Relaxed structures from a DFT study of the etch step (*O)SiF3 + CH3F(g) → *OCH3 + SiF4(g) (CH3F breaking the last Si-O back bond; once the site has reacted with 2 HF) on amorphous SiO2 with 4.1 OH per nm²

They can include metastable forms, forms that only their symmetry keeps from distorting, and reference structures, such as a clean host or a free molecule. Many lattices were held, and may come from another functional. Learned potentials proposed many of the starting structures, and made any amorphous part.

A slab (1 C, 16 H, 59 O and 28 Si atoms), relaxed in r2SCAN+rVV10 with the first 34 atoms held:
104
Lattice="12.0481 0 0 -0.1842 12.0409 0 0 0 27.5" pbc="T T F"
H 6.495 8.504 6
H 1.397 2.37 6.221
H 5.891 4.253 6.189
H 11.44 11.547 6.235
O 0.269 11.591 6.618
O 0.771 2.226 6.933
O 8.161 3.645 7.092
H 10.633 4.226 7.212
Si 6.606 3.958 7.436
Si 6.571 8.685 7.449
Si 0.771 0.764 7.654
O 7.192 10.182 7.743
H 2.94 4.14 7.884
Si 9.444 3.98 8.027
O 5.941 2.668 8.148
O 7.549 7.546 8.092
O 5.076 8.57 8.086
O 2.237 0.405 8.21
O 6.488 5.182 8.481
O 9.145 0.083 8.704
O 11.695 0.874 8.784
O 9.067 5.368 8.81
O 3.884 10.753 8.875
O 9.703 2.679 8.951
Si 7.654 6.183 8.968
Si 7.948 10.878 9
Si 3.326 0.06 9.347
Si 10.2 1.178 9.301
Si 4.285 9.267 9.312
O 8.806 9.659 9.647
O 2.968 8.441 9.835
O 6.863 11.426 10.101
O 5.329 9.28 10.562
O 2.308 11.819 10.685
Si 2.952 4.266 9.353
O 2.966 5.865 9.496
Si 5.351 2.516 9.647
O 4.478 1.149 9.659
O 4.322 3.704 10.003
O 1.721 3.575 10.192
O 7.361 6.475 10.527
O 6.61 2.642 10.641
Si 2.869 7.021 10.59
O 10.267 1.031 10.904
Si 9.272 9.538 11.196
O 1.457 6.798 11.358
O 10.824 9.914 11.381
O 4.172 7.034 11.569
Si 1.285 3.246 11.733
Si 7.146 11.561 11.711
O 11.726 3.044 11.801
O 9.01 8.063 11.776
O 9.051 3.138 11.908
Si 4.995 8.405 11.916
Si 10.369 2.186 12.045
Si 7.509 2.573 11.992
Si 7.699 7.125 11.957
O 8.384 10.574 12.071
Si 2.074 0.277 12.154
O 7.755 0.985 12.18
O 2.052 1.9 12.257
O 0.384 11.785 12.36
O 6.44 8.005 12.503
O 1.685 4.526 12.676
Si 11.649 10.409 12.672
O 5.964 11.155 12.742
Si 1.22 6.082 12.795
O 4.012 9.234 12.892
O 8.038 6.04 13.085
O 0.613 9.212 13.055
O 6.682 3.283 13.161
O 2.809 11.615 13.295
O 11.744 6.151 13.364
O 10.413 1.463 13.487
O 2.047 7.046 13.837
H 7.163 3.621 13.934
O 10.671 10.84 13.902
Si 3.464 10.29 13.986
H 7.967 9.878 14.206
Si 1.301 8.43 14.309
Si 6.148 11.116 14.388
Si 10.731 0.302 14.555
Si 8.27 6.191 14.685
O 7.179 9.891 14.768
Si 11.297 6.581 14.89
O 9.725 6.882 14.933
O 2.364 9.497 14.906
O 4.672 10.751 14.946
O 6.799 0.469 15.029
H 7.763 0.576 15.163
O 8.211 4.641 15.188
H 0.834 0.197 15.257
O 0.103 7.933 15.29
H 7.073 8.016 15.272
O 0.005 0.648 15.43
O 7.146 7.06 15.438
O 9.452 0.295 15.567
O 11.567 5.393 15.959
H 8.395 4.439 16.108
H 0.42 5.139 16.168
H 9.506 10.468 16.482
C 9.29 11.507 16.743
H 8.302 11.559 17.198
H 10.043 11.879 17.441

A slab (1 C, 16 H, 59 O and 28 Si atoms), relaxed in r2SCAN+rVV10 with the first 34 atoms held:
104
Lattice="12.0481 0 0 -0.1842 12.0409 0 0 0 27.5" pbc="T T F"
H 6.495 8.504 6
H 1.397 2.37 6.221
H 5.891 4.253 6.189
H 11.44 11.547 6.236
O 0.269 11.59 6.618
O 0.771 2.226 6.933
O 8.161 3.645 7.092
H 10.634 4.226 7.212
Si 6.606 3.958 7.436
Si 6.571 8.685 7.449
Si 0.771 0.764 7.654
O 7.192 10.182 7.744
H 2.94 4.14 7.884
Si 9.444 3.98 8.027
O 5.941 2.668 8.148
O 7.549 7.546 8.092
O 5.076 8.57 8.086
O 2.237 0.405 8.21
O 6.488 5.182 8.481
O 9.145 0.083 8.704
O 11.695 0.874 8.784
O 9.067 5.368 8.81
O 3.884 10.753 8.875
O 9.703 2.679 8.951
Si 7.654 6.183 8.968
Si 7.948 10.878 9
Si 3.326 0.06 9.346
Si 10.2 1.178 9.301
Si 4.285 9.267 9.312
O 8.806 9.659 9.647
O 2.968 8.441 9.835
O 6.863 11.426 10.101
O 5.329 9.28 10.562
O 2.308 11.819 10.685
Si 2.947 4.266 9.351
O 2.971 5.865 9.49
Si 5.348 2.519 9.648
O 4.483 1.149 9.661
O 4.317 3.704 10.004
O 1.717 3.576 10.188
O 7.352 6.465 10.531
Si 2.873 7.019 10.587
O 6.595 2.672 10.669
O 10.261 1.038 10.906
Si 9.275 9.529 11.194
O 1.46 6.789 11.349
O 10.831 9.888 11.365
O 4.178 7.03 11.565
Si 1.285 3.24 11.73
Si 7.148 11.53 11.715
O 11.724 3.052 11.803
O 9.014 8.047 11.758
O 9.051 3.142 11.922
Si 4.988 8.41 11.917
Si 7.528 2.549 11.988
Si 7.689 7.139 11.952
Si 10.378 2.183 12.052
O 8.395 10.569 12.057
Si 2.059 0.269 12.154
O 7.751 0.967 12.167
O 2.046 1.894 12.251
O 0.368 11.772 12.315
O 6.438 8.027 12.501
O 1.693 4.518 12.673
Si 11.658 10.391 12.651
Si 1.222 6.073 12.785
O 5.957 11.164 12.753
O 3.99 9.228 12.882
O 0.625 9.196 13.036
O 8.004 6.06 13.104
O 6.731 3.126 13.275
O 11.742 6.135 13.346
O 2.8 11.605 13.282
O 10.418 1.46 13.494
O 2.046 7.029 13.833
H 7.172 3.739 13.891
O 10.683 10.812 13.884
Si 3.442 10.281 13.982
H 6.413 1.561 14.299
Si 1.296 8.415 14.299
Si 6.063 11.316 14.403
Si 10.739 0.262 14.532
Si 8.219 6.319 14.696
O 6.462 0.793 14.892
Si 11.303 6.553 14.878
O 9.732 6.839 14.943
O 2.352 9.48 14.907
O 4.644 10.737 14.941
O 7.225 10.364 15.026
H 7.258 8.31 15.249
H 8.056 10.84 15.227
O 0.063 0.722 15.277
O 7.948 4.815 15.286
O 0.097 7.913 15.275
O 7.19 7.349 15.377
O 9.496 0.088 15.573
H 8.882 2.067 15.833
H 0.465 0.104 15.892
O 11.594 5.357 15.933
H 0.447 5.054 16.063
H 7.79 4.722 16.228
C 9.105 1.175 16.425
H 8.204 0.87 16.954
H 9.903 1.396 17.139

A slab (1 C, 16 H, 59 O and 28 Si atoms), relaxed in r2SCAN+rVV10 with the first 34 atoms held:
104
Lattice="12.0481 0 0 -0.1842 12.0409 0 0 0 27.5" pbc="T T F"
H 6.495 8.504 6
H 1.397 2.37 6.221
H 5.891 4.253 6.189
H 11.44 11.547 6.235
O 0.269 11.591 6.618
O 0.771 2.226 6.933
O 8.161 3.645 7.092
H 10.633 4.226 7.212
Si 6.606 3.958 7.436
Si 6.571 8.685 7.449
Si 0.771 0.764 7.654
O 7.192 10.182 7.743
H 2.94 4.14 7.884
Si 9.444 3.98 8.027
O 5.941 2.668 8.148
O 7.549 7.546 8.092
O 5.076 8.57 8.086
O 2.237 0.405 8.21
O 6.488 5.182 8.481
O 9.145 0.083 8.704
O 11.695 0.874 8.784
O 9.067 5.368 8.81
O 3.884 10.753 8.875
O 9.703 2.679 8.951
Si 7.654 6.183 8.968
Si 7.948 10.878 9
Si 3.326 0.06 9.347
Si 10.2 1.178 9.301
Si 4.285 9.267 9.312
O 8.806 9.659 9.647
O 2.968 8.441 9.835
O 6.863 11.426 10.101
O 5.329 9.28 10.562
O 2.308 11.819 10.685
Si 2.947 4.267 9.352
O 2.969 5.865 9.491
Si 5.347 2.519 9.646
O 4.482 1.15 9.66
O 4.319 3.705 10.003
O 1.72 3.567 10.189
O 7.345 6.457 10.531
Si 2.87 7.019 10.589
O 6.593 2.67 10.668
O 10.263 1.032 10.905
Si 9.267 9.529 11.201
O 1.458 6.782 11.35
O 10.82 9.884 11.395
O 4.176 7.032 11.565
Si 1.289 3.236 11.731
Si 7.14 11.537 11.714
O 11.728 3.041 11.813
O 9.003 8.042 11.753
O 9.06 3.147 11.903
Si 7.677 7.139 11.948
Si 4.981 8.415 11.918
Si 10.376 2.178 12.048
Si 7.538 2.552 11.978
O 8.374 10.562 12.062
Si 2.06 0.26 12.157
O 7.764 0.972 12.165
O 2.042 1.888 12.263
O 0.367 11.766 12.31
O 6.433 8.033 12.5
O 1.69 4.513 12.673
Si 11.659 10.39 12.675
O 5.93 11.208 12.74
Si 1.224 6.071 12.792
O 3.992 9.236 12.883
O 7.973 6.065 13.114
O 0.619 9.192 13.068
O 6.765 3.152 13.271
O 11.741 6.143 13.344
O 2.797 11.598 13.285
O 10.396 1.465 13.498
H 7.232 3.78 13.845
O 2.057 7.029 13.825
O 10.695 10.831 13.906
Si 3.441 10.279 13.994
H 6.444 1.613 14.311
Si 1.311 8.405 14.319
Si 6.036 11.367 14.391
Si 10.748 0.284 14.549
Si 8.217 6.396 14.691
O 9.718 6.982 14.848
O 6.386 0.84 14.894
Si 11.275 6.587 14.859
O 2.372 9.46 14.921
O 4.647 10.741 14.944
O 7.228 10.424 14.98
H 8.064 10.916 15.088
H 7.201 8.36 15.221
O 0.104 0.602 15.306
O 0.123 7.884 15.301
H 0.384 1.515 15.399
O 8.075 4.914 15.382
O 7.165 7.4 15.373
O 9.501 0.194 15.596
O 11.545 5.382 15.914
H 10.794 4.811 16.098
H 7.596 4.864 16.213
H 9.8 10.649 16.873
C 9.479 11.695 16.916
H 8.509 11.755 17.409
H 10.4 0.232 17.478
